Relaxed structures from a DFT study of Mo(CH3C(CH2)(CH3)N)((CH3)3CN)(N(CH3)2)2 adsorbed on Si-terminated tetragonal MoSi2(112)

They can include metastable forms and reference structures, such as a clean host or a free molecule. Learned potentials proposed many of the starting structures, and made any amorphous part.

A slab (C12H29Mo33N4Si80, net moment 0.5 μB), relaxed in rev-vdW-DF2 with the first 64 atoms held:
158
Lattice="12.8556 0 0 -0.0108 12.8556 0 0 0 27.5" pbc="T T F"
Si 0.033 0.033 6
Si 6.461 0.033 6
Si 3.244 3.247 6
Si 9.672 3.247 6
Si 0.028 6.461 6
Si 6.456 6.461 6
Si 3.239 9.675 6
Si 9.667 9.675 6
Si 4.03 0.817 6.673
Si 10.458 0.817 6.673
Si 0.814 4.031 6.673
Si 7.242 4.031 6.673
Si 4.025 7.245 6.673
Si 10.453 7.245 6.673
Si 0.808 10.459 6.673
Si 7.236 10.459 6.673
Mo 1.63 1.631 7.321
Mo 8.058 1.631 7.321
Mo 4.841 4.845 7.321
Mo 11.269 4.845 7.321
Mo 1.624 8.059 7.321
Mo 8.052 8.059 7.321
Mo 4.836 11.273 7.321
Mo 11.263 11.273 7.321
Si 5.657 2.445 7.968
Si 12.085 2.445 7.968
Si 2.44 5.659 7.968
Si 8.868 5.659 7.968
Si 5.652 8.873 7.968
Si 12.079 8.873 7.968
Si 2.435 12.087 7.968
Si 8.863 12.087 7.968
Si 0.015 0.015 8.641
Si 6.443 0.015 8.641
Si 3.226 3.229 8.641
Si 9.654 3.229 8.641
Si 0.01 6.443 8.641
Si 6.438 6.443 8.641
Si 3.221 9.657 8.641
Si 9.649 9.657 8.641
Mo 4.042 0.829 9.289
Mo 10.47 0.829 9.289
Mo 0.826 4.043 9.289
Mo 7.253 4.043 9.289
Mo 4.037 7.257 9.289
Mo 10.465 7.257 9.289
Mo 0.82 10.471 9.289
Mo 7.248 10.471 9.289
Si 1.642 1.643 9.937
Si 8.069 1.643 9.937
Si 4.853 4.857 9.937
Si 11.281 4.857 9.937
Si 1.636 8.071 9.937
Si 8.064 8.071 9.937
Si 4.847 11.285 9.937
Si 11.275 11.285 9.937
Si 5.639 2.427 10.609
Si 12.066 2.427 10.609
Si 2.422 5.641 10.609
Si 8.85 5.641 10.609
Si 5.633 8.855 10.609
Si 12.061 8.855 10.609
Si 2.417 12.069 10.609
Si 8.845 12.069 10.609
Mo 3.235 3.236 11.235
Mo 0.025 0.026 11.258
Mo 6.453 0.016 11.267
Mo 9.666 3.231 11.258
Mo 6.436 6.44 11.325
Mo 0.014 6.457 11.254
Mo 3.227 9.661 11.266
Mo 9.658 9.669 11.255
Si 10.452 0.814 11.847
Si 7.235 4.029 11.836
Si 0.789 4.065 11.804
Si 4.027 7.234 11.837
Si 10.441 7.256 11.85
Si 0.802 10.458 11.848
Si 4.037 0.833 11.877
Si 7.251 10.441 11.852
Si 1.645 1.583 12.627
Si 4.822 4.813 12.636
Si 8.061 1.622 12.733
Si 1.627 8.058 12.727
Si 4.828 11.282 12.739
Si 11.263 11.265 12.738
Si 11.292 4.854 12.768
Si 8.053 8.059 12.785
Mo 5.626 2.416 13.128
Mo 2.418 5.625 13.137
Mo 12.064 2.393 13.171
Mo 8.826 5.618 13.154
Mo 5.606 8.82 13.179
Mo 12.05 8.835 13.171
Mo 2.404 12.069 13.186
Mo 8.82 12.054 13.178
Si 0.043 0.005 13.849
Si 9.707 3.227 13.828
Si 6.398 0.071 13.864
Si 0.07 6.423 13.865
Si 9.642 9.649 13.859
Si 3.239 9.677 13.858
Si 6.459 6.443 14.001
Si 1.129 3.67 14.139
Si 10.504 0.671 14.323
Si 3.567 3.469 14.33
Si 10.498 7.088 14.313
Si 0.799 10.389 14.319
Si 7.046 10.526 14.312
Si 7.339 3.841 14.352
Si 3.895 7.236 14.367
Si 3.844 0.953 14.493
N 4.038 3.666 16.113
N 7.303 3.919 16.194
Mo 5.317 5.135 16.24
N 3.964 7.014 16.201
H 6.545 1.948 16.344
H 1.465 2.404 16.29
H 8.418 5.725 16.342
H 2.12 5.978 16.293
C 3.86 1.17 16.428
H 5.61 8.344 16.42
H 9.386 4.234 16.486
H 8.31 2.083 16.567
H 4.007 9.092 16.657
H 4.862 0.85 16.76
C 7.338 2.565 16.785
C 8.422 4.707 16.753
C 2.642 6.781 16.827
H 2.023 7.696 16.773
C 4.609 8.183 16.843
H 3.143 0.449 16.855
C 3.538 2.586 17.018
C 2.012 2.715 17.193
H 1.732 3.751 17.439
H 8.34 4.749 17.846
H 7.212 2.623 17.877
N 5.722 5.558 17.893
H 2.779 6.499 17.882
H 4.684 8.024 17.924
H 1.682 2.06 18.014
C 4.156 2.709 18.411
H 5.249 2.683 18.364
H 8.032 6.787 18.713
H 6.707 7.97 18.711
H 3.847 3.652 18.885
H 3.812 1.873 19.038
C 6.088 5.936 19.25
C 7.11 7.089 19.227
H 7.6 4.356 19.531
H 4.375 7.279 19.62
C 6.689 4.733 20.01
H 4.065 5.567 20.001
C 4.822 6.363 20.025
H 5.965 3.912 20.083
H 7.367 7.377 20.257
H 6.952 5.053 21.029
H 5.09 6.554 21.075

A slab (C12H29Mo33N4Si80), relaxed in rev-vdW-DF2 with the first 64 atoms held:
158
Lattice="12.8556 0 0 -0.0108 12.8556 0 0 0 27.5" pbc="T T F"
Si 0.033 0.033 6
Si 6.461 0.033 6
Si 3.244 3.247 6
Si 9.672 3.247 6
Si 0.028 6.461 6
Si 6.456 6.461 6
Si 3.239 9.675 6
Si 9.667 9.675 6
Si 4.03 0.817 6.673
Si 10.458 0.817 6.673
Si 0.814 4.031 6.673
Si 7.242 4.031 6.673
Si 4.025 7.245 6.673
Si 10.453 7.245 6.673
Si 0.808 10.459 6.673
Si 7.236 10.459 6.673
Mo 1.63 1.631 7.321
Mo 8.058 1.631 7.321
Mo 4.841 4.845 7.321
Mo 11.269 4.845 7.321
Mo 1.624 8.059 7.321
Mo 8.052 8.059 7.321
Mo 4.836 11.273 7.321
Mo 11.263 11.273 7.321
Si 5.657 2.445 7.968
Si 12.085 2.445 7.968
Si 2.44 5.659 7.968
Si 8.868 5.659 7.968
Si 5.652 8.873 7.968
Si 12.079 8.873 7.968
Si 2.435 12.087 7.968
Si 8.863 12.087 7.968
Si 0.015 0.015 8.641
Si 6.443 0.015 8.641
Si 3.226 3.229 8.641
Si 9.654 3.229 8.641
Si 0.01 6.443 8.641
Si 6.438 6.443 8.641
Si 3.221 9.657 8.641
Si 9.649 9.657 8.641
Mo 4.042 0.829 9.289
Mo 10.47 0.829 9.289
Mo 0.826 4.043 9.289
Mo 7.253 4.043 9.289
Mo 4.037 7.257 9.289
Mo 10.465 7.257 9.289
Mo 0.82 10.471 9.289
Mo 7.248 10.471 9.289
Si 1.642 1.643 9.937
Si 8.069 1.643 9.937
Si 4.853 4.857 9.937
Si 11.281 4.857 9.937
Si 1.636 8.071 9.937
Si 8.064 8.071 9.937
Si 4.847 11.285 9.937
Si 11.275 11.285 9.937
Si 5.639 2.427 10.609
Si 12.066 2.427 10.609
Si 2.422 5.641 10.609
Si 8.85 5.641 10.609
Si 5.633 8.855 10.609
Si 12.061 8.855 10.609
Si 2.417 12.069 10.609
Si 8.845 12.069 10.609
Mo 6.457 0.011 11.248
Mo 0.024 0.021 11.253
Mo 3.225 3.244 11.255
Mo 9.657 3.244 11.261
Mo 0.026 6.45 11.273
Mo 6.438 6.453 11.261
Mo 3.227 9.665 11.25
Mo 9.661 9.661 11.259
Si 4.017 0.821 11.835
Si 10.456 0.806 11.847
Si 0.797 4.042 11.843
Si 4.023 7.235 11.836
Si 0.81 10.45 11.847
Si 7.233 10.462 11.849
Si 7.246 4.02 11.868
Si 10.443 7.245 11.854
Si 1.63 1.621 12.698
Si 4.846 4.858 12.721
Si 1.625 8.072 12.748
Si 8.07 8.057 12.727
Si 4.861 11.276 12.713
Si 11.256 11.287 12.727
Si 8.049 1.659 12.752
Si 11.285 4.829 12.755
Mo 5.618 2.406 13.136
Mo 12.046 2.405 13.163
Mo 2.413 5.62 13.23
Mo 8.815 5.624 13.185
Mo 5.61 8.839 13.166
Mo 12.046 8.827 13.178
Mo 8.826 12.044 13.18
Mo 2.388 12.055 13.174
Si 6.502 0.01 13.847
Si 3.321 3.229 13.831
Si 6.423 6.493 13.83
Si 3.212 9.714 13.805
Si 12.843 0.077 13.852
Si 9.617 3.301 13.873
Si 0.064 6.412 13.871
Si 9.698 9.633 13.86
Si 4.142 0.607 14.28
Si 10.242 0.943 14.309
Si 10.553 6.999 14.323
Si 7.326 10.231 14.324
Si 0.558 10.586 14.319
Si 1.02 3.715 14.363
Si 3.784 7.374 14.377
Si 6.875 4.188 14.497
N 1.208 3.822 16.233
H 1.677 8.147 16.178
H 5.411 1.933 16.309
H 2.429 2.078 16.339
N 3.671 7.381 16.251
C 6.904 4.247 16.435
H 11.962 3.629 16.506
Mo 2.9 5.31 16.469
H 12.561 5.313 16.507
H 2.948 9.372 16.484
H 0.691 1.795 16.645
N 4.435 4.46 16.555
H 5.726 7.01 16.621
H 7.246 5.263 16.7
C 2.628 8.337 16.701
H 5.243 8.723 16.734
C 1.531 2.493 16.816
H 7.697 3.555 16.77
C 12.787 4.288 16.833
C 4.934 7.688 16.961
C 5.608 3.903 17.224
C 5.429 2.378 17.312
H 4.494 2.125 17.834
H 2.472 8.229 17.782
H 6.273 1.946 17.87
H 1.704 2.595 17.899
H 0.007 4.264 17.927
H 4.789 7.573 18.045
N 2.328 5.678 18.102
C 5.714 4.467 18.65
H 5.822 5.559 18.636
H 0.696 7.661 19.014
H 6.596 4.039 19.149
H 12.661 6.125 19.074
H 4.819 4.204 19.233
C 1.951 5.928 19.477
C 0.618 6.699 19.538
H 3.152 7.747 19.728
H 1.009 3.969 19.768
H 4.017 6.239 20.13
H 2.749 4.007 20.152
C 1.811 4.577 20.207
C 3.048 6.752 20.181
H 0.345 6.898 20.586
H 2.779 6.889 21.239
H 1.567 4.751 21.266

A slab (C12H29Mo33N4Si80), relaxed in rev-vdW-DF2 with the first 64 atoms held:
158
Lattice="12.8556 0 0 -0.0108 12.8556 0 0 0 27.5" pbc="T T F"
Si 0.033 0.033 6
Si 6.461 0.033 6
Si 3.244 3.247 6
Si 9.672 3.247 6
Si 0.028 6.461 6
Si 6.456 6.461 6
Si 3.239 9.675 6
Si 9.667 9.675 6
Si 4.03 0.817 6.673
Si 10.458 0.817 6.673
Si 0.814 4.031 6.673
Si 7.242 4.031 6.673
Si 4.025 7.245 6.673
Si 10.453 7.245 6.673
Si 0.808 10.459 6.673
Si 7.236 10.459 6.673
Mo 1.63 1.631 7.321
Mo 8.058 1.631 7.321
Mo 4.841 4.845 7.321
Mo 11.269 4.845 7.321
Mo 1.624 8.059 7.321
Mo 8.052 8.059 7.321
Mo 4.836 11.273 7.321
Mo 11.263 11.273 7.321
Si 5.657 2.445 7.968
Si 12.085 2.445 7.968
Si 2.44 5.659 7.968
Si 8.868 5.659 7.968
Si 5.652 8.873 7.968
Si 12.079 8.873 7.968
Si 2.435 12.087 7.968
Si 8.863 12.087 7.968
Si 0.015 0.015 8.641
Si 6.443 0.015 8.641
Si 3.226 3.229 8.641
Si 9.654 3.229 8.641
Si 0.01 6.443 8.641
Si 6.438 6.443 8.641
Si 3.221 9.657 8.641
Si 9.649 9.657 8.641
Mo 4.042 0.829 9.289
Mo 10.47 0.829 9.289
Mo 0.826 4.043 9.289
Mo 7.253 4.043 9.289
Mo 4.037 7.257 9.289
Mo 10.465 7.257 9.289
Mo 0.82 10.471 9.289
Mo 7.248 10.471 9.289
Si 1.642 1.643 9.937
Si 8.069 1.643 9.937
Si 4.853 4.857 9.937
Si 11.281 4.857 9.937
Si 1.636 8.071 9.937
Si 8.064 8.071 9.937
Si 4.847 11.285 9.937
Si 11.275 11.285 9.937
Si 5.639 2.427 10.609
Si 12.066 2.427 10.609
Si 2.422 5.641 10.609
Si 8.85 5.641 10.609
Si 5.633 8.855 10.609
Si 12.061 8.855 10.609
Si 2.417 12.069 10.609
Si 8.845 12.069 10.609
Mo 0.015 0.026 11.247
Mo 3.234 9.653 11.232
Mo 6.457 0.022 11.251
Mo 3.239 3.236 11.277
Mo 9.666 3.228 11.253
Mo 0.004 6.433 11.261
Mo 6.445 6.455 11.258
Mo 9.656 9.668 11.26
Si 10.448 0.807 11.844
Si 10.397 7.3 11.832
Si 7.213 10.473 11.831
Si 4.032 0.816 11.894
Si 7.235 4.02 11.863
Si 0.813 4.065 11.854
Si 4.033 7.262 11.897
Si 0.847 10.444 11.88
Si 1.58 8.002 12.497
Si 11.282 4.709 12.607
Si 4.834 11.248 12.636
Si 1.667 1.608 12.747
Si 8.074 8.014 12.735
Si 11.304 11.262 12.74
Si 8.072 1.633 12.759
Si 4.829 4.881 12.792
Mo 12.101 8.851 13.132
Mo 2.411 12.034 13.127
Mo 5.631 2.399 13.183
Mo 12.058 2.381 13.179
Mo 8.849 5.607 13.152
Mo 2.4 5.668 13.185
Mo 5.596 8.849 13.185
Mo 8.827 12.036 13.171
Si 0.106 0 13.828
Si 6.511 0.003 13.821
Si 3.33 3.192 13.893
Si 9.666 3.208 13.861
Si 6.457 6.487 13.864
Si 9.808 9.599 13.879
Si 11.122 6.648 14.008
Si 7.479 10.082 14.233
Si 10.523 0.633 14.302
Si 0.95 3.842 14.254
Si 7.153 4.036 14.324
Si 0.908 10.284 14.439
Si 4.243 0.258 14.549
Si 3.737 7.493 14.475
Si 3.529 10.079 14.45
Si 0.637 6.946 14.672
H 6.204 10.979 16.111
Mo 2.193 8.831 16.21
H 11.761 9.101 16.161
N 3.537 10.326 16.246
N 0.535 10.449 16.241
H 2.811 5.518 16.298
N 3.941 7.302 16.286
H 11.303 10.815 16.335
N 0.843 7.333 16.394
H 5.527 8.691 16.381
C 4.115 12.843 16.461
H 4.56 5.294 16.558
C 12.034 10.043 16.64
H 1.751 12.141 16.553
H 0 12.464 16.6
H 11.09 6.439 16.735
H 3.156 0.426 16.75
H 0.08 4.694 16.799
C 3.692 5.941 16.787
H 5.972 7.027 16.82
C 5.182 7.796 16.901
C 0.792 11.743 16.881
H 4.891 0.607 16.957
C 4.256 11.376 17.03
C 5.768 11.092 17.113
C 0.227 6.722 17.603
C 11.548 6.875 17.638
H 6.275 11.936 17.604
C 0.49 5.205 17.686
H 11.223 7.916 17.724
H 11.99 9.937 17.738
H 5.979 10.187 17.695
H 1.554 4.961 17.772
H 3.546 5.959 17.881
H 5.015 8.021 17.97
H 0.775 11.634 17.978
H 11.149 6.325 18.504
C 3.741 11.341 18.482
H 12.832 4.794 18.568
H 2.689 11.63 18.562
H 1.936 7.275 18.849
C 0.844 7.425 18.822
H 0.637 8.508 18.792
H 3.857 10.322 18.889
H 4.333 12.027 19.107
H 0.43 7.033 19.764

A slab (C12H29Mo33N4Si80), relaxed in rev-vdW-DF2 with the first 64 atoms held:
158
Lattice="12.8556 0 0 -0.0108 12.8556 0 0 0 27.5" pbc="T T F"
Si 0.033 0.033 6
Si 6.461 0.033 6
Si 3.244 3.247 6
Si 9.672 3.247 6
Si 0.028 6.461 6
Si 6.456 6.461 6
Si 3.239 9.675 6
Si 9.667 9.675 6
Si 4.03 0.817 6.673
Si 10.458 0.817 6.673
Si 0.814 4.031 6.673
Si 7.242 4.031 6.673
Si 4.025 7.245 6.673
Si 10.453 7.245 6.673
Si 0.808 10.459 6.673
Si 7.236 10.459 6.673
Mo 1.63 1.631 7.321
Mo 8.058 1.631 7.321
Mo 4.841 4.845 7.321
Mo 11.269 4.845 7.321
Mo 1.624 8.059 7.321
Mo 8.052 8.059 7.321
Mo 4.836 11.273 7.321
Mo 11.263 11.273 7.321
Si 5.657 2.445 7.968
Si 12.085 2.445 7.968
Si 2.44 5.659 7.968
Si 8.868 5.659 7.968
Si 5.652 8.873 7.968
Si 12.079 8.873 7.968
Si 2.435 12.087 7.968
Si 8.863 12.087 7.968
Si 0.015 0.015 8.641
Si 6.443 0.015 8.641
Si 3.226 3.229 8.641
Si 9.654 3.229 8.641
Si 0.01 6.443 8.641
Si 6.438 6.443 8.641
Si 3.221 9.657 8.641
Si 9.649 9.657 8.641
Mo 4.042 0.829 9.289
Mo 10.47 0.829 9.289
Mo 0.826 4.043 9.289
Mo 7.253 4.043 9.289
Mo 4.037 7.257 9.289
Mo 10.465 7.257 9.289
Mo 0.82 10.471 9.289
Mo 7.248 10.471 9.289
Si 1.642 1.643 9.937
Si 8.069 1.643 9.937
Si 4.853 4.857 9.937
Si 11.281 4.857 9.937
Si 1.636 8.071 9.937
Si 8.064 8.071 9.937
Si 4.847 11.285 9.937
Si 11.275 11.285 9.937
Si 5.639 2.427 10.609
Si 12.066 2.427 10.609
Si 2.422 5.641 10.609
Si 8.85 5.641 10.609
Si 5.633 8.855 10.609
Si 12.061 8.855 10.609
Si 2.417 12.069 10.609
Si 8.845 12.069 10.609
Mo 3.241 3.228 11.247
Mo 0.01 6.438 11.237
Mo 3.234 9.678 11.24
Mo 0.028 0.022 11.258
Mo 6.45 0.022 11.257
Mo 9.655 3.239 11.259
Mo 6.441 6.454 11.27
Mo 9.655 9.666 11.256
Si 0.807 4.029 11.848
Si 10.443 7.238 11.844
Si 0.851 10.416 11.834
Si 7.223 10.468 11.826
Si 4.008 0.824 11.851
Si 10.469 0.812 11.852
Si 7.24 4.025 11.853
Si 3.997 7.27 11.856
Si 8.057 1.655 12.712
Si 11.283 4.844 12.709
Si 4.826 4.866 12.726
Si 8.064 8.045 12.714
Si 4.821 11.242 12.69
Si 11.254 11.273 12.684
Si 1.667 1.634 12.754
Si 1.695 8.139 12.914
Mo 12.042 8.82 13.137
Mo 5.62 2.404 13.175
Mo 12.044 2.413 13.178
Mo 2.41 5.626 13.155
Mo 8.817 5.622 13.186
Mo 5.604 8.847 13.168
Mo 8.836 12.039 13.176
Mo 2.381 12.03 13.261
Si 6.518 0.003 13.812
Si -0.001 0.095 13.814
Si 3.279 3.218 13.837
Si 0.074 6.435 13.819
Si 9.634 3.292 13.858
Si 6.395 6.495 13.863
Si 9.729 9.625 13.857
Si 3.333 9.735 14.173
Si 10.2 0.959 14.327
Si 0.906 3.876 14.325
Si 7.017 4.111 14.327
Si 10.567 7.041 14.313
Si 7.383 10.205 14.256
Si 0.446 10.64 14.313
Si 4.234 0.445 14.392
Si 3.879 7.273 14.454
N 3.461 9.914 16.11
N 4.136 0.326 16.248
H 6.043 8.866 16.185
N 0.497 10.64 16.174
H 1.033 8.589 16.297
H 11.3 11.207 16.329
Mo 2.547 11.54 16.306
H 2.596 1.794 16.367
C 3.69 7.441 16.363
H 12.152 8.921 16.515
H 5.832 11.952 16.503
H 12.462 12.563 16.462
H 4.256 2.422 16.606
H 2.643 7.161 16.573
C 0.314 9.286 16.743
C 12.285 11.511 16.727
H 6.118 0.832 16.843
C 3.578 1.575 16.816
H 4.319 6.674 16.849
C 5.388 12.854 16.943
C 4.006 8.823 16.985
C 5.526 8.992 17.142
H 5.768 9.985 17.547
H 5.896 8.23 17.846
H 0.45 9.325 17.834
H 12.27 11.419 17.821
H 3.46 1.467 17.901
N 2.254 11.935 18.007
H 5.188 12.674 18.012
H 2.316 8.783 18.381
C 3.405 8.898 18.393
H 0.07 0.584 18.744
H 1.51 1.625 18.75
H 3.654 9.855 18.87
H 3.829 8.083 18.998
C 1.009 0.798 19.27
C 1.894 12.401 19.335
H 0.208 11.012 19.583
H 3.74 0.706 19.704
C 1.146 11.278 20.086
H 3.848 11.838 20.143
C 3.181 12.712 20.129
H 1.768 10.377 20.163
H 0.763 1.132 20.29
H 0.901 11.622 21.102
H 2.928 0.109 21.167
